Relaxed structures: P42/mnm RuO2(100) on Fm-3m ScS(100)

6 cells of RuO2(100) on 6 of ScS(100), with [01-2] along [011]; the film is strained by +1.5% and −4.0% in the plane and +1.3% along its normal. The learned potential PET-MAD placed the film on the substrate, for up to three pairs of terminations. DFT then relaxed up to 6 Å on each side of the interface, with the rest of the substrate held and the rest of the film rigid, and the same atoms of each slab alone.

The interface (72 O, 36 Ru, 30 S and 30 Sc atoms), relaxed in r2SCAN+rVV10:
168
Lattice="7.3609 0 0 0 11.0414 0 0 0 40.32" pbc="T T F"
S 1.84 1.835 7.043
S 5.52 1.835 7.043
S 1.84 5.516 7.043
S 5.52 5.516 7.043
S 1.84 9.196 7.043
S 5.52 9.196 7.043
Sc 0 3.675 7.348
Sc 3.68 3.675 7.348
Sc 0 7.355 7.348
Sc 3.68 7.355 7.348
Sc 0 11.036 7.348
Sc 3.68 11.036 7.348
Sc 1.841 1.836 9.728
Sc 5.522 1.836 9.728
Sc 1.841 5.517 9.728
Sc 5.522 5.517 9.728
Sc 1.841 9.197 9.728
Sc 5.522 9.197 9.728
S 3.679 3.676 9.81
S 7.36 3.676 9.81
S 3.679 7.356 9.81
S 7.36 7.356 9.81
S 3.679 11.037 9.81
S 7.36 11.037 9.81
Sc 0 0 12.354
Sc 3.68 0 12.354
S 1.84 1.84 12.354
S 5.521 1.84 12.354
Sc 0 3.68 12.354
Sc 3.68 3.68 12.354
S 1.84 5.521 12.354
S 5.521 5.521 12.354
Sc 0 7.361 12.354
Sc 3.68 7.361 12.354
S 1.84 9.201 12.354
S 5.521 9.201 12.354
Sc 5.535 1.846 14.94
S 3.68 3.667 14.95
S 3.65 0.019 14.977
Sc 1.805 1.881 14.98
S 7.352 3.697 14.963
Sc 1.847 5.51 15.049
Sc 5.511 5.515 14.99
S 7.356 7.347 14.975
S 3.683 7.355 14.973
Sc 1.835 9.165 15.033
Sc 5.52 9.198 14.958
S 0.014 11.036 14.98
S 5.485 9.407 17.448
S 5.631 1.811 17.486
S 5.476 5.379 17.532
S 1.778 1.936 17.573
S 2.017 5.368 17.57
S 1.909 9.128 17.604
Sc 3.631 0.06 17.739
Sc 0.079 10.941 18.152
Sc 0.01 3.896 18.428
Sc 3.948 3.493 18.473
Sc 4.277 7.431 18.592
Sc 0.88 6.986 19.395
O 3.384 0.496 19.576
O 6.114 7.628 19.61
O 5.052 3.354 19.97
O 0.301 5.122 19.958
O 2.835 7.082 19.968
O 0.279 10.657 19.95
Ru 4.388 1.564 20.984
Ru 6.896 3.436 21.021
Ru 2.109 5.332 21.021
Ru 6.856 8.956 21.009
Ru 2.1 10.876 21.03
Ru 4.719 7.172 21.078
O 6.217 1.817 21.743
O 1.362 3.658 21.785
O 3.846 5.574 21.845
O 1.332 9.264 21.791
O 3.821 11.014 21.911
O 6.353 7.4 22.008
O 1.363 0.97 22.337
O 3.858 2.788 22.348
O 6.301 4.726 22.318
O 3.83 8.319 22.341
O 1.387 6.511 22.352
O 6.329 10.183 22.389
Ru 7.015 0.732 23.234
Ru 2.124 2.581 23.214
Ru 4.596 4.416 23.22
Ru 2.111 8.121 23.207
Ru 7.079 6.23 23.311
Ru 4.595 9.905 23.256
O 5.297 0.501 24.149
O 0.378 2.37 24.107
O 2.854 4.2 24.11
O 2.851 9.717 24.134
O 5.324 6.018 24.166
O 0.427 7.867 24.186
O 2.84 1.452 24.612
O 5.306 3.272 24.602
O 0.422 5.077 24.623
O 2.862 6.964 24.588
O 5.318 8.783 24.621
O 0.406 10.65 24.61
Ru 4.572 1.671 25.512
Ru 7.029 3.501 25.519
Ru 2.136 5.346 25.512
Ru 4.572 7.188 25.516
Ru 7.035 9.033 25.523
Ru 2.12 10.877 25.512
O 3.839 0.067 26.433
O 6.293 1.907 26.433
O 1.385 3.748 26.433
O 3.839 5.588 26.433
O 6.293 7.428 26.433
O 1.385 9.268 26.433
O 1.384 0.992 26.843
O 3.838 2.832 26.843
O 6.292 4.673 26.843
O 1.384 6.513 26.843
O 3.838 8.353 26.843
O 6.292 10.193 26.843
Ru 7.041 0.726 27.772
Ru 2.134 2.567 27.772
Ru 4.587 4.407 27.772
Ru 7.041 6.247 27.772
Ru 2.134 8.087 27.772
Ru 4.587 9.928 27.772
O 5.319 0.496 28.661
O 0.412 2.336 28.661
O 2.865 4.176 28.661
O 5.319 6.016 28.661
O 0.412 7.857 28.661
O 2.865 9.697 28.661
O 2.865 1.417 29.154
O 5.319 3.258 29.154
O 0.412 5.098 29.154
O 2.865 6.938 29.154
O 5.319 8.778 29.154
O 0.412 10.619 29.154
Ru 4.598 1.635 30.049
Ru 7.051 3.475 30.049
Ru 2.144 5.316 30.049
Ru 4.598 7.156 30.049
Ru 7.051 8.996 30.049
Ru 2.144 10.836 30.049
O 3.877 0.01 30.933
O 6.331 1.85 30.933
O 1.424 3.691 30.933
O 3.877 5.531 30.933
O 6.331 7.371 30.933
O 1.424 9.211 30.933
O 1.439 0.907 31.471
O 3.893 2.747 31.471
O 6.346 4.587 31.471
O 1.439 6.428 31.471
O 3.893 8.268 31.471
O 6.346 10.108 31.471
Ru 7.006 0.781 32.324
Ru 2.099 2.622 32.324
Ru 4.553 4.462 32.324
Ru 7.006 6.302 32.324
Ru 2.099 8.142 32.324
Ru 4.553 9.982 32.324
O 5.442 0.312 33.271
O 0.534 2.152 33.271
O 2.988 3.993 33.271
O 5.442 5.833 33.271
O 0.534 7.673 33.271
O 2.988 9.513 33.271

The strained slab of P42/mnm RuO2(100) alone (72 O and 36 Ru atoms), relaxed in r2SCAN+rVV10:
108
Lattice="7.3609 0 0 0 11.0414 0 0 0 26.88" pbc="T T F"
O 2.877 1.233 6.806
O 5.331 3.073 6.805
O 0.423 4.914 6.805
O 2.877 6.754 6.805
O 5.33 8.594 6.805
O 0.423 10.434 6.805
Ru 4.431 1.707 7.766
Ru 6.885 3.547 7.766
Ru 1.977 5.388 7.766
Ru 4.431 7.228 7.766
Ru 6.884 9.068 7.766
Ru 1.977 10.908 7.766
O 6.221 1.821 8.611
O 1.314 3.661 8.611
O 3.768 5.502 8.611
O 6.221 7.342 8.611
O 1.314 9.182 8.611
O 3.768 11.022 8.611
O 1.307 0.93 9.165
O 3.761 2.77 9.165
O 6.215 4.61 9.165
O 1.307 6.45 9.165
O 3.761 8.291 9.165
O 6.215 10.131 9.165
Ru 6.931 0.723 10.039
Ru 2.023 2.563 10.039
Ru 4.477 4.404 10.039
Ru 6.931 6.244 10.039
Ru 2.023 8.084 10.039
Ru 4.477 9.924 10.039
O 5.191 0.516 10.924
O 0.284 2.356 10.924
O 2.738 4.196 10.924
O 5.191 6.036 10.924
O 0.284 7.877 10.924
O 2.738 9.717 10.924
O 2.738 1.438 11.425
O 5.192 3.278 11.425
O 0.285 5.119 11.425
O 2.738 6.959 11.425
O 5.192 8.799 11.425
O 0.285 10.639 11.425
Ru 4.463 1.667 12.317
Ru 6.917 3.507 12.317
Ru 2.009 5.347 12.317
Ru 4.463 7.188 12.317
Ru 6.917 9.028 12.317
Ru 2.009 10.868 12.317
O 3.724 0.062 13.233
O 6.178 1.902 13.233
O 1.271 3.743 13.233
O 3.724 5.583 13.233
O 6.178 7.423 13.233
O 1.271 9.263 13.233
O 1.27 0.987 13.643
O 3.724 2.827 13.643
O 6.177 4.667 13.643
O 1.27 6.508 13.643
O 3.724 8.348 13.643
O 6.177 10.188 13.643
Ru 6.926 0.721 14.572
Ru 2.019 2.562 14.572
Ru 4.473 4.402 14.572
Ru 6.926 6.242 14.572
Ru 2.019 8.082 14.572
Ru 4.473 9.922 14.572
O 5.205 0.491 15.461
O 0.297 2.331 15.461
O 2.751 4.171 15.461
O 5.205 6.011 15.461
O 0.297 7.851 15.461
O 2.751 9.692 15.461
O 2.751 1.412 15.953
O 5.205 3.253 15.953
O 0.297 5.093 15.953
O 2.751 6.933 15.953
O 5.205 8.773 15.953
O 0.297 10.614 15.953
Ru 4.483 1.63 16.848
Ru 6.937 3.47 16.848
Ru 2.03 5.311 16.848
Ru 4.483 7.151 16.848
Ru 6.937 8.991 16.848
Ru 2.03 10.831 16.848
O 3.763 0.005 17.732
O 6.217 1.845 17.732
O 1.309 3.686 17.732
O 3.763 5.526 17.732
O 6.217 7.366 17.732
O 1.309 9.206 17.732
O 1.325 0.902 18.271
O 3.778 2.742 18.271
O 6.232 4.582 18.271
O 1.325 6.422 18.271
O 3.778 8.263 18.271
O 6.232 10.103 18.271
Ru 6.892 0.776 19.124
Ru 1.985 2.616 19.124
Ru 4.438 4.457 19.124
Ru 6.892 6.297 19.124
Ru 1.985 8.137 19.124
Ru 4.438 9.977 19.124
O 5.327 0.307 20.071
O 0.42 2.147 20.071
O 2.873 3.988 20.071
O 5.327 5.828 20.071
O 0.42 7.668 20.071
O 2.873 9.508 20.071
